Relaxed surfaces of KNiTiS3 (P21/m)

Miller indices refer to the conventional cell with roughly a = 8.3 Å, b = 3.6 Å, c = 9.0 Å, beta = 113.5°. A slab's termination, or an adsorbate's site, needn't be the most stable one. Unless it was free, the lattice is the bulk crystal's, which may come from another functional.

A (001) slab (8 K, 8 Ni, 24 S and 8 Ti atoms), relaxed in r2SCAN:
48
Lattice="7.1315 0 0 0.0457 8.3013 0 0 0 29.764" pbc="T T F"
S 2.717 6.869 7.623
S 6.283 6.869 7.623
S 2.699 1.767 7.756
S 6.264 1.767 7.756
Ti 0.91 0.113 8.134
Ti 4.476 0.113 8.134
K 0.93 4.375 8.459
K 4.496 4.375 8.459
Ni 2.621 1.394 9.999
Ni 6.187 1.394 9.999
S 0.859 0.07 10.426
S 4.425 0.07 10.426
S 2.754 3.435 11.12
S 6.32 3.435 11.12
Ni 0.991 2.145 11.56
Ni 4.557 2.145 11.56
K 2.703 7.29 12.865
K 6.269 7.29 12.865
Ti 2.688 3.18 13.525
Ti 6.254 3.18 13.525
S 0.896 1.526 13.711
S 4.461 1.526 13.711
S 0.917 4.892 13.718
S 4.483 4.892 13.718
S 2.695 3.409 16.046
S 6.26 3.409 16.046
S 2.716 6.776 16.053
S 6.282 6.776 16.053
Ti 0.923 5.121 16.239
Ti 4.489 5.121 16.239
K 0.908 1.011 16.899
K 4.474 1.011 16.899
Ni 2.621 6.157 18.204
Ni 6.186 6.157 18.204
S 0.857 4.867 18.644
S 4.423 4.867 18.644
S 2.753 8.231 19.337
S 6.318 8.231 19.337
Ni 0.99 6.908 19.765
Ni 4.556 6.908 19.765
K 2.681 3.926 21.305
K 6.247 3.926 21.305
Ti 2.701 8.189 21.63
Ti 6.267 8.189 21.63
S 0.913 6.534 22.008
S 4.479 6.534 22.008
S 0.895 1.432 22.141
S 4.46 1.432 22.141

A (110) slab (16 K, 16 Ni, 48 S and 16 Ti atoms), relaxed in r2SCAN:
96
Lattice="8.9902 0 0 -2.5036 16.8266 0 0 0 28.3947" pbc="T T F"
K 7.715 2.166 6.841
K 1.971 10.579 6.839
S 1.852 1.97 7.118
S 5.097 10.385 7.116
Ni 3.883 1.508 7.648
S -0.417 8.326 7.624
Ni 7.129 9.922 7.647
S 2.823 16.738 7.627
S 0.382 4.975 7.781
S 3.625 13.388 7.781
Ti 2.411 3.718 8.478
Ti 5.657 12.133 8.477
S 4.779 3.224 8.585
S -0.967 11.637 8.584
Ti 0.949 6.878 8.972
Ti 4.192 15.291 8.971
S 6.385 14.454 9.149
S 3.141 6.04 9.15
Ni 5.451 1.128 9.529
Ni -0.295 9.541 9.528
K 5.087 8.354 9.7
K -0.66 16.767 9.704
S 7.612 0.733 9.789
S 1.866 9.146 9.79
K 7.607 3.879 10.157
K 1.859 12.292 10.158
Ni 4.018 2.993 10.649
S 1.766 3.162 10.621
Ni 7.262 11.408 10.649
S 5.011 11.577 10.62
S 0.303 6.368 11.1
S 3.547 14.781 11.099
S 4.475 0.934 11.553
Ti 2.675 5.268 11.553
S -1.272 9.348 11.552
Ti 5.92 13.682 11.552
S 4.94 4.673 11.802
S -0.806 13.087 11.802
Ti 6.728 0.288 11.957
Ti 0.98 8.701 11.957
S 3.149 7.501 12.443
S 6.394 15.916 12.443
Ni 5.276 2.599 12.862
Ni -0.472 11.012 12.862
S 7.504 2.316 12.976
S 1.756 10.729 12.977
K 1.756 1.467 13.212
K 4.998 9.879 13.212
K 7.552 5.525 13.494
K 1.806 13.939 13.495
S 1.803 4.675 13.731
S 5.048 13.089 13.73
Ni 4.032 4.392 13.845
Ni -1.714 12.806 13.845
S 0.41 7.903 14.264
S 3.655 16.317 14.263
Ti 2.579 6.704 14.749
Ti 5.824 15.117 14.75
S 4.367 2.319 14.905
S -1.381 10.731 14.905
Ti 6.633 1.724 15.153
S 4.832 6.058 15.153
Ti 0.884 10.136 15.154
S -0.914 14.471 15.155
S 0.014 0.624 15.607
S 3.257 9.037 15.607
S 7.542 3.829 16.085
Ni 5.29 3.999 16.058
S 1.793 12.242 16.086
Ni -0.458 12.411 16.058
K 1.7 3.112 16.549
K 4.945 11.526 16.549
S 1.695 6.258 16.918
S 4.938 14.672 16.917
K 7.464 7.051 17.003
K 1.717 15.464 17.006
Ni 3.857 5.863 17.177
Ni -1.891 14.277 17.178
S 6.167 0.951 17.557
S 0.419 9.364 17.558
Ti 8.359 0.113 17.735
Ti 2.612 8.527 17.736
S 4.529 3.768 18.122
S -1.219 12.181 18.123
Ti 6.896 3.273 18.229
Ti 1.147 11.686 18.23
S -0.065 2.017 18.926
S 3.178 10.43 18.926
Ni 5.424 5.484 19.058
S 3.981 7.08 19.08
Ni -0.325 13.897 19.06
S -1.769 15.492 19.082
S 7.456 5.022 19.589
S 1.706 13.434 19.591
K 1.592 4.826 19.866
K 4.833 13.239 19.868

A (011) slab (16 K, 16 Ni, 48 S and 16 Ti atoms), relaxed in r2SCAN:
96
Lattice="8.3014 0 0 1.2115 18.0207 0 0 0 29.333" pbc="T T F"
S 6.525 1.713 7.054
S 2.98 10.723 7.053
S 1.014 8.027 7.728
S 5.771 17.036 7.729
Ni 6.146 3.592 8.024
Ni 2.601 12.603 8.023
S 6.994 5.569 8.134
S 3.45 14.579 8.134
K 3.9 6.86 8.501
K 8.658 15.87 8.502
Ti 5.206 1.115 8.783
K 0.864 2.568 8.76
Ti 1.661 10.126 8.783
K 5.62 11.579 8.759
Ti 8.048 7.246 9.481
Ti 4.503 16.256 9.481
S 4.665 3.339 9.576
S 1.12 12.349 9.576
Ni 6.539 4.719 10.197
Ni 2.995 13.729 10.197
S 3.16 0.478 10.253
S 7.917 9.488 10.253
S 6.722 0.411 10.387
S 3.176 9.421 10.387
S 1.275 6.521 10.994
S 6.032 15.532 10.994
Ni 5.966 2.409 11.134
S 6.107 6.709 11.071
Ni 2.422 11.42 11.134
S 2.563 15.719 11.071
S 7.879 3.594 11.604
S 4.335 12.605 11.605
Ti 1.408 8.96 12.028
Ti 6.165 17.97 12.029
K 3.654 5.078 12.232
K 8.411 14.089 12.232
K 0.888 0.686 12.312
K 5.644 9.696 12.312
Ti 7.678 5.748 12.604
Ti 4.134 14.758 12.604
S 4.657 2.101 12.92
S 1.112 11.111 12.92
Ni 6.681 3.179 13.478
S 3.084 8.063 13.538
Ni 3.136 12.189 13.478
S 7.84 17.073 13.538
S 8.013 8.046 13.581
S 4.468 17.056 13.581
S 1.156 5.197 14.257
S 6.085 5.181 14.3
S 2.541 14.191 14.3
S 5.913 14.208 14.257
Ni 6.033 1.055 14.36
Ni 2.488 10.065 14.36
S 8.058 2.133 14.918
S 4.513 11.143 14.919
Ti 1.491 7.496 15.233
Ti 6.248 16.506 15.234
K 3.525 3.548 15.526
K 8.282 12.558 15.526
K 5.515 8.165 15.605
K 1.97 17.176 15.606
Ti 7.761 4.285 15.809
Ti 4.216 13.294 15.81
S 4.835 0.639 16.234
S 1.29 9.649 16.234
Ni 6.748 1.824 16.704
Ni 3.203 10.834 16.704
S 3.062 6.535 16.766
S 7.894 6.722 16.843
S 7.819 15.545 16.767
S 4.349 15.733 16.843
S 5.993 3.822 17.451
S 2.448 12.832 17.451
S 1.253 3.756 17.585
Ni 2.629 8.525 17.641
S 6.01 12.766 17.585
Ni 7.386 17.536 17.641
S 8.05 0.895 18.262
S 4.505 9.905 18.261
Ti 1.122 5.998 18.357
Ti 5.878 15.009 18.357
K 3.55 1.672 19.079
Ti 7.509 3.119 19.055
K 8.307 10.682 19.079
Ti 3.964 12.129 19.055
K 5.271 6.387 19.335
K 1.725 15.397 19.335
S 2.173 7.675 19.704
S 6.928 16.687 19.704
Ni 6.567 0.642 19.814
Ni 3.023 9.651 19.814
S 8.155 5.218 20.109
S 4.61 14.228 20.109
S 6.192 2.521 20.785
S 2.647 11.531 20.785

A (11-1) slab (16 K, 16 Ni, 48 S and 16 Ti atoms), relaxed in r2SCAN:
96
Lattice="9.5503 0 0 1.2588 16.0144 0 0 0 28.3112" pbc="T T F"
S 5.046 3.479 7.82
S 10.451 11.487 7.82
S 1.368 1.786 8.03
S 6.773 9.793 8.029
K 2.767 5.542 8.311
K 8.172 13.55 8.311
Ni 3.453 2.275 8.625
Ni 8.858 10.282 8.625
S 7.021 0.726 8.933
S 2.876 8.734 8.933
Ti 8.926 1.884 9.197
Ti 4.78 9.891 9.197
S 8.127 3.935 9.607
S 3.982 11.942 9.607
K 7.446 6.96 9.767
K 3.3 14.967 9.767
Ti 5.772 2.92 9.883
Ti 1.626 10.927 9.883
Ni 1.769 2.481 10.255
Ni 7.174 10.488 10.255
S 3.96 1.613 10.669
S 9.364 9.62 10.669
S 5.107 5.037 10.935
S 10.512 13.044 10.935
S 1.51 4.549 11.142
S 6.914 12.556 11.142
S 0.185 1.224 11.248
S 5.59 9.232 11.248
Ni 3.573 3.602 11.748
K 2.993 7.361 11.735
Ni 8.978 11.609 11.748
K 8.397 15.368 11.735
Ti 9.103 3.51 12.059
Ti 4.957 11.517 12.059
S 6.824 2.482 12.306
S 2.678 10.49 12.306
S 8.106 5.513 12.781
S 3.96 13.52 12.781
Ti 5.825 4.457 13.153
Ti 1.679 12.464 13.153
K 2.391 0.545 13.318
Ni 1.878 4.251 13.322
K 7.796 8.553 13.318
Ni 7.282 12.258 13.322
S 3.901 3.311 13.96
S 9.306 11.318 13.96
S 5.118 6.656 14.087
S 10.523 14.663 14.087
S 0.292 2.922 14.225
S 5.697 10.929 14.225
S 1.509 6.267 14.351
S 6.914 14.274 14.351
K 7.165 1.025 14.993
Ni 3.533 5.327 14.989
K 3.019 9.032 14.993
Ni 8.937 13.334 14.989
Ti 9.135 5.121 15.158
Ti 4.99 13.128 15.158
S 6.855 4.065 15.53
S 2.709 12.072 15.53
S 8.137 7.095 16.005
S 3.991 15.103 16.005
Ti 5.858 6.068 16.252
Ti 1.712 14.075 16.252
K 2.418 2.217 16.577
Ni 1.837 5.976 16.563
K 7.822 10.224 16.577
Ni 7.242 13.983 16.563
S 9.371 0.346 17.063
S 5.225 8.353 17.063
S 3.901 5.029 17.169
S 9.305 13.036 17.169
S 9.854 4.541 17.376
S 5.708 12.548 17.376
S 1.45 7.965 17.642
S 6.855 15.972 17.642
Ni 3.641 7.097 18.056
Ni 9.045 15.104 18.056
Ti 9.189 6.658 18.428
Ti 5.043 14.665 18.428
K 7.514 2.618 18.545
K 3.369 10.625 18.545
S 6.833 5.643 18.704
S 2.687 13.65 18.704
Ti 6.035 7.694 19.114
Ti 1.889 15.701 19.114
S 2.535 0.844 19.379
S 7.939 8.851 19.379
Ni 1.957 7.303 19.686
Ni 7.362 15.31 19.686
K 2.643 4.035 20
K 8.048 12.043 20
S 4.042 7.792 20.282
S 9.447 15.799 20.282
S 9.914 6.098 20.491
S 5.769 14.106 20.491
